Relaxed surfaces of NbReO6 (R3)

Miller indices refer to the conventional cell with roughly a = 5.3 Å, c = 13.4 Å. A slab's termination, or an adsorbate's site, needn't be the most stable one. Unless it was free, the lattice is the bulk crystal's, which may come from another functional.

A (01-15) slab (5 Nb, 30 O and 5 Re atoms), relaxed in r2SCAN+rVV10 with the first 13 atoms held:
40
Lattice="5.1902 0 0 2.5951 8.7189 0 0 0 26.0029" pbc="T T F"
Nb 2.595 1.038 11.432
O 3.714 2.499 11.58
O 2.133 6.48 11.714
O 1.014 1.812 11.989
Re 5.19 3.428 12.518
O 4.155 4.845 12.687
O 3.057 0.146 12.981
O 1.497 4.158 13.097
Nb 2.595 5.895 13.732
O 3.714 7.356 13.88
O 4.728 2.618 14.014
O 6.204 6.669 14.289
Re 5.19 8.285 14.817
O 2.337 1.803 6.552
O 1.322 4.06 7.843
Re 2.446 2.731 7.956
O 4.061 3.39 8.065
O 2.989 7.583 8.488
O 2.094 1.739 9.33
Nb 5.088 4.948 9.28
O 6.071 6.428 9.369
O 3.451 5.509 9.783
Re 2.575 7.394 10.149
O 4.094 0.079 10.357
O 5.691 3.939 10.669
O 4.054 8.107 10.838
O 1.598 1.016 15.008
O 3.03 5.037 15.323
O 4.098 0.245 15.443
Nb 5.237 1.909 16.066
O 6.201 3.595 16.173
O 4.622 7.566 16.388
O 3.495 2.702 16.602
Re 2.521 4.128 17.144
O 1.767 5.875 17.441
O 0.534 1.153 17.516
Nb 5.195 6.404 17.846
O 4.09 4.869 17.891
O 1.92 3.514 18.597
O 5.166 7.214 19.334

A (01-15) slab (8 Nb, 48 O and 8 Re atoms), relaxed in r2SCAN+rVV10 with the first 23 atoms held:
64
Lattice="5.1902 0 0 2.5951 8.7189 0 0 0 32.9018" pbc="T T F"
O 1.497 4.158 13.097
Nb 2.595 5.895 13.732
O 3.714 7.356 13.88
O 4.728 2.618 14.014
O 6.204 6.669 14.289
Re 5.19 8.285 14.817
O 1.56 0.983 14.987
O 3.057 5.003 15.281
O 4.092 0.296 15.396
Nb 5.19 2.033 16.032
O 1.119 3.494 16.179
O 4.728 7.475 16.313
O 3.609 2.807 16.589
Re 2.595 4.423 17.117
O 6.75 5.84 17.287
O 0.462 1.141 17.581
O 4.092 5.153 17.696
Nb 5.19 6.89 18.331
O 6.31 8.351 18.479
O 2.133 3.613 18.613
O 3.609 7.664 18.888
Re 5.19 0.561 19.417
O 4.155 1.978 19.586
O 2.407 1.796 6.562
O 1.383 4.044 7.864
Re 2.505 2.711 7.976
O 4.12 3.367 8.102
O 3.064 7.602 8.519
O 2.144 1.704 9.334
Nb 5.153 4.936 9.292
O 6.15 6.416 9.398
O 3.513 5.505 9.789
Re 2.633 7.372 10.168
O 4.162 0.055 10.402
O 5.742 3.941 10.679
O 4.125 8.081 10.866
Nb 2.624 0.989 11.462
O 3.751 2.501 11.572
O 2.224 6.469 11.762
O 1.061 1.813 11.998
Re 5.193 3.415 12.524
O 4.196 4.842 12.709
O 3.098 0.18 13.036
O 5.707 5.955 19.9
O 1.514 1.283 20.026
Nb 2.599 2.887 20.693
O 3.74 4.464 20.821
O 7.314 8.464 20.881
O 6.204 3.754 21.262
Re 5.189 5.359 21.589
O 4.196 6.829 21.883
O 3.072 2.117 22.223
O 6.696 6.072 22.291
Nb 2.649 7.592 22.985
O 1.048 0.602 23.156
O 4.688 4.67 23.249
O 6.133 8.499 23.53
Re 2.495 1.1 24.185
O 1.721 2.824 24.411
O 3.103 6.859 24.448
Nb 5.158 3.498 24.695
O 4.045 1.958 24.82
O 2.001 0.413 25.631
O 5.126 4.343 26.164
